Relaxed structures: Fm-3m BaF2(110) on P42/ncm AuBr(001)

2 cells of BaF2(110) on 3 of AuBr(001), with [1-10] along [100]; the film is strained by +1.9% and −3.9% in the plane and +0.8% along its normal. The learned potential PET-MAD placed the film on the substrate, for up to three pairs of terminations. DFT then relaxed up to 6 Å on each side of the interface, with the rest of the substrate held and the rest of the film rigid, and the same atoms of each slab alone.

The interface (18 Au, 18 Ba, 18 Br and 36 F atoms), relaxed in r2SCAN+rVV10:
90
Lattice="4.1836 0 0 0 12.5509 0 0 0 50.4" pbc="T T F"
Br 0.002 2.089 6.706
Br 0.002 6.273 6.706
Br 0.002 10.457 6.706
Au 1.048 1.041 8.699
Au 3.141 3.131 8.702
Au 1.048 5.225 8.699
Au 3.141 7.314 8.702
Au 1.048 9.409 8.699
Au 3.141 11.498 8.702
Br 2.095 4.176 10.686
Br 2.095 8.36 10.686
Br 2.095 12.544 10.686
Br 0 2.092 12.988
Br 0 6.275 12.988
Br 0 10.459 12.988
Au 3.138 1.046 14.974
Au 1.046 3.138 14.974
Au 3.138 5.23 14.974
Au 1.046 7.321 14.974
Au 3.138 9.413 14.974
Au 1.046 11.505 14.974
Br 2.092 0 16.96
Br 2.092 4.184 16.96
Br 2.092 8.367 16.96
Br 0.008 6.271 19.208
Br 0.03 2.05 19.331
Br 4.169 10.492 19.326
Au 1.066 5.215 21.179
Au 3.133 7.326 21.177
Au 1.067 1.03 21.343
Au 3.127 3.144 21.265
Au 1.072 9.399 21.26
Au 3.135 11.511 21.34
Br 2.11 4.265 23.234
Br 2.087 8.278 23.23
Br 2.102 12.544 23.345
F 2.093 1.59 26.134
F 2.108 10.898 26.133
Ba 0.005 3.094 26.205
F 2.095 4.603 26.191
F 2.107 7.883 26.19
Ba 0.013 9.393 26.206
Ba 2.101 12.518 28.235
F 0.007 1.584 28.304
F 0.008 4.615 28.312
Ba 2.101 6.243 28.252
F 0.01 7.87 28.312
F 0.01 10.902 28.305
F 2.1 1.49 30.486
Ba 0.008 3.103 30.514
F 2.1 4.714 30.497
F 2.101 7.771 30.497
Ba 0.009 9.382 30.514
F 2.101 10.995 30.486
F 0.008 1.565 32.697
F 0.01 4.645 32.698
Ba 2.1 6.242 32.697
F 0.008 7.84 32.697
F 0.01 10.92 32.698
Ba 2.1 12.518 32.697
F 2.102 1.507 34.89
Ba 0.009 3.105 34.89
F 2.099 4.702 34.889
F 2.102 7.782 34.89
Ba 0.009 9.38 34.89
F 2.099 10.978 34.889
F 0.008 1.565 37.082
F 0.01 4.645 37.083
Ba 2.1 6.242 37.082
F 0.008 7.84 37.082
F 0.01 10.92 37.083
Ba 2.1 12.518 37.082
F 2.1 1.492 39.297
Ba 0.007 3.104 39.262
F 2.1 4.717 39.297
F 2.1 7.767 39.297
Ba 0.007 9.38 39.262
F 2.1 10.992 39.297
F 0.007 1.583 41.468
F 0.009 4.628 41.467
F 0.007 7.858 41.468
F 0.009 10.903 41.467
Ba 2.098 6.243 41.557
Ba 2.098 12.518 41.557
Ba 0.009 3.103 43.548
Ba 0.009 9.379 43.548
F 2.101 4.591 43.646
F 2.101 10.867 43.646
F 2.103 1.616 43.656
F 2.103 7.892 43.656

The strained slab of Fm-3m BaF2(110) alone (18 Ba and 36 F atoms), relaxed in r2SCAN+rVV10:
54
Lattice="4.1836 0 0 0 12.5509 0 0 0 30.72" pbc="T T F"
F 2.098 1.617 6.594
F 2.097 4.591 6.601
F 2.099 7.89 6.593
F 2.099 10.867 6.601
Ba 0.005 3.104 6.701
Ba 0.006 9.378 6.699
Ba 2.095 6.243 8.69
Ba 2.096 12.518 8.688
F 0.003 1.579 8.78
F 0.006 4.627 8.781
F 0.004 7.856 8.782
F 0.006 10.902 8.781
F 2.097 1.492 10.955
Ba 0.004 3.104 10.99
F 2.096 4.717 10.955
F 2.098 7.767 10.956
Ba 0.005 9.38 10.989
F 2.099 10.993 10.955
F 0.006 1.562 13.168
F 0.008 4.642 13.169
Ba 2.099 6.24 13.168
F 0.006 7.837 13.168
F 0.008 10.918 13.169
Ba 2.099 12.515 13.168
F 2.1 1.504 15.361
Ba 0.007 3.102 15.361
F 2.098 4.699 15.36
F 2.1 7.78 15.361
Ba 0.007 9.377 15.361
F 2.098 10.975 15.36
F 0.006 1.562 17.553
F 0.008 4.642 17.554
Ba 2.099 6.24 17.553
F 0.006 7.837 17.553
F 0.008 10.918 17.554
Ba 2.099 12.515 17.553
Ba 0.005 3.102 19.733
Ba 0.005 9.377 19.733
F 2.099 1.489 19.768
F 2.098 4.714 19.768
F 2.099 7.764 19.768
F 2.098 10.99 19.768
F 0.005 1.58 21.939
F 0.007 4.625 21.938
F 0.005 7.856 21.939
F 0.007 10.9 21.938
Ba 2.096 6.24 22.028
Ba 2.096 12.515 22.028
Ba 0.007 3.101 24.019
Ba 0.007 9.376 24.019
F 2.101 1.613 24.127
F 2.1 4.589 24.117
F 2.101 7.889 24.127
F 2.1 10.864 24.117
